Relaxed crystal structures

ScInN (P4/nmm), relaxed in r2SCAN:
{"group": "P4/nmm", "origin": 2, "cell": {"a": 3.14, "c": 10.283}, "sites": [["Sc", "2c", 0.25, 0.25, 0.1072], ["In", "2c", 0.25, 0.25, 0.6468], ["N", "2c", 0.25, 0.25, 0.896]]}

ScInN (P3m1), relaxed in r2SCAN:
{"group": "P3m1", "cell": {"a": 3.281, "c": 10.014}, "sites": [["Sc", "1a", 0, 0, 0], ["N", "1b", "1/3", "2/3", 0.1108], ["Sc", "1c", "2/3", "1/3", 0.2467], ["N", "1a", 0, 0, 0.3677], ["In", "1b", "1/3", "2/3", 0.5094], ["In", "1c", "2/3", "1/3", 0.755]]}

ScInN (P3m1), relaxed in r2SCAN:
{"group": "P3m1", "cell": {"a": 3.353, "c": 10.347}, "sites": [["Sc", "1a", 0, 0, 0], ["N", "1b", "1/3", "2/3", 0.088], ["Sc", "1c", "2/3", "1/3", 0.2474], ["N", "1a", 0, 0, 0.3265], ["In", "1a", 0, 0, 0.5307], ["In", "1c", "2/3", "1/3", 0.7607]]}

ScInN (P-3m1), relaxed in r2SCAN:
{"group": "P-3m1", "cell": {"a": 3.603, "c": 10.363}, "sites": [["Sc", "2d", "1/3", "2/3", 0.8913], ["N", "2d", "1/3", "2/3", 0.1017], ["In", "2d", "1/3", "2/3", 0.363]]}

ScInN (P42/m), relaxed in r2SCAN:
{"group": "P4_2/m", "cell": {"a": 6.988, "c": 4.389}, "sites": [["Sc", "4j", 0.9464, 0.2144, 0], ["N", "4j", 0.2027, 0.0612, 0], ["In", "4j", 0.4712, 0.2544, 0]]}

ScInN (P4/nmm), relaxed in r2SCAN:
{"group": "P4/nmm", "origin": 2, "cell": {"a": 3.175, "c": 126.863}, "sites": [["Sc", "2c", 0.25, 0.25, 0.0089], ["N", "2c", 0.25, 0.25, 0.9911], ["N", "2c", 0.25, 0.25, 0.0266], ["Sc", "2c", 0.25, 0.25, 0.9734], ["Sc", "2c", 0.25, 0.25, 0.0443], ["N", "2c", 0.25, 0.25, 0.9556], ["N", "2c", 0.25, 0.25, 0.0621], ["Sc", "2c", 0.25, 0.25, 0.9379], ["Sc", "2c", 0.25, 0.25, 0.0798], ["N", "2c", 0.25, 0.25, 0.9201], ["N", "2c", 0.25, 0.25, 0.0976], ["Sc", "2c", 0.25, 0.25, 0.9025], ["Sc", "2c", 0.25, 0.25, 0.1153], ["N", "2c", 0.25, 0.25, 0.8846], ["N", "2c", 0.25, 0.25, 0.1331], ["Sc", "2c", 0.25, 0.25, 0.867], ["Sc", "2c", 0.25, 0.25, 0.1507], ["N", "2c", 0.25, 0.25, 0.8491], ["N", "2c", 0.25, 0.25, 0.1686], ["Sc", "2c", 0.25, 0.25, 0.8316], ["Sc", "2c", 0.25, 0.25, 0.1861], ["N", "2c", 0.25, 0.25, 0.8136], ["N", "2c", 0.25, 0.25, 0.2042], ["Sc", "2c", 0.25, 0.25, 0.7962], ["Sc", "2c", 0.25, 0.25, 0.2213], ["N", "2c", 0.25, 0.25, 0.7785], ["In", "2c", 0.25, 0.25, 0.7588], ["In", "2c", 0.25, 0.25, 0.2636], ["In", "2c", 0.25, 0.25, 0.7158], ["In", "2c", 0.25, 0.25, 0.3043], ["In", "2c", 0.25, 0.25, 0.675], ["In", "2c", 0.25, 0.25, 0.3457], ["In", "2c", 0.25, 0.25, 0.6337], ["In", "2c", 0.25, 0.25, 0.3868], ["In", "2c", 0.25, 0.25, 0.5927], ["In", "2c", 0.25, 0.25, 0.4279], ["In", "2c", 0.25, 0.25, 0.5514], ["In", "2c", 0.25, 0.25, 0.4691], ["In", "2c", 0.25, 0.25, 0.5103]]}

ScInN (P4/nmm), relaxed in r2SCAN+rVV10:
{"group": "P4/nmm", "origin": 2, "cell": {"a": 3.133, "c": 10.151}, "sites": [["Sc", "2c", 0.25, 0.25, 0.1085], ["In", "2c", 0.25, 0.25, 0.6456], ["N", "2c", 0.25, 0.25, 0.8947]]}
